Relaxed point defects in MnPaU3N8 (I4mm)

Each is one defect in a periodic cell, named by the atoms that it adds and removes. Nearby atoms may have rearranged, and its site needn't be the most stable one. Unless it was free, the lattice is the bulk crystal's, which may come from another functional.

One N vacancy (Mn8N63Pa8U24, net moment 10.1 μB), relaxed in r2SCAN:
103
Lattice="7.5587 -7.5587 0 3.7792 11.3379 0 24.5656 -5.6692 11.1683" pbc="T T T"
Mn 3.788 -3.787 -0.001
N 5.669 -3.786 0.048
Mn 7.559 -3.784 0.011
N 3.785 -1.895 0.007
N 1.887 -0.005 0.001
N 5.671 0.007 0.022
Mn 7.554 0.004 0.012
N 9.444 -0.001 0.046
N 7.555 1.886 0.011
N 1.894 3.779 0.032
Mn 3.778 3.779 0.02
N 9.456 3.777 0.03
Mn 11.345 3.772 0.037
N 3.781 5.664 0.015
N 7.564 -5.677 0.126
N 3.768 1.894 0.054
N 7.573 5.67 0.063
Pa 5.653 -1.868 1.749
Pa 9.462 -1.874 1.746
Pa 9.442 1.87 1.743
Pa 13.245 1.866 1.728
Pa 9.439 -5.668 1.796
Pa 13.234 -1.903 1.752
Pa 5.665 1.894 1.764
Pa 9.46 5.667 1.801
N 13.191 -7.546 3.027
N 15.103 -5.671 3.018
N 13.235 -3.781 2.996
N 9.429 -3.739 3.007
N 11.357 -1.885 3.013
N 7.551 -1.845 2.965
N 9.456 -0.002 3.046
N 13.254 -0.018 2.994
N 17.023 0.028 3.005
N 11.352 1.836 2.958
N 15.115 1.89 3.021
N 9.46 3.733 3.009
N 13.226 3.745 2.993
N 11.309 -5.664 3.058
N 15.145 -1.905 3.054
N 11.341 5.663 3.257
U 15.126 -7.533 4.326
U 11.337 -3.794 4.328
U 15.12 -3.769 4.328
U 11.337 -0.029 4.317
U 15.111 -0.003 4.322
U 18.891 0.126 4.26
U 11.35 3.648 4.252
U 15.124 3.778 4.327
N 20.76 -7.588 5.631
N 18.896 -5.697 5.576
N 15.205 -5.583 5.644
N 20.665 -3.665 5.644
N 17.209 -3.59 5.646
N 20.597 -0.189 5.647
N 17.14 -0.129 5.645
N 22.585 1.799 5.639
N 15.113 1.887 5.64
N 18.91 1.918 5.583
N 17.007 7.556 5.609
N 15.093 -1.894 5.696
N 22.711 -1.889 5.699
N 17.04 3.812 5.654
N 20.788 3.776 5.686
U 20.785 -5.671 6.925
U 24.57 -5.667 6.939
U 24.592 -1.888 6.938
U 20.775 1.886 6.927
U 24.541 1.882 6.936
U 20.802 5.672 6.933
U 16.885 -1.882 6.996
U 20.914 -1.901 7.004
N 18.895 -1.89 8.042
N 26.472 -5.698 8.246
N 22.667 5.699 8.241
N 24.527 -7.569 8.298
N 22.673 -5.665 8.286
N 20.822 -3.771 8.315
N 24.584 -3.804 8.316
N 28.348 -3.781 8.313
N 22.731 -1.902 8.336
N 26.452 -1.906 8.291
N 20.837 -0.015 8.298
N 24.568 -0.006 8.266
N 28.295 0.016 8.296
N 22.68 1.903 8.285
N 26.407 1.898 8.331
N 24.551 3.808 8.28
U 26.459 -7.57 9.433
U 30.233 0.008 9.437
U 22.699 -3.795 9.499
U 26.466 -3.784 9.479
U 30.231 -3.775 9.465
U 22.693 0.006 9.485
U 26.438 -0.013 9.482
U 26.432 3.796 9.48
Mn 28.341 -5.665 11.149
Mn 28.345 1.887 11.113
N 30.244 1.883 11.064
N 32.122 -7.555 11.151
N 30.231 -1.887 11.165
Mn 32.124 -1.886 11.155
N 28.347 3.779 11.167
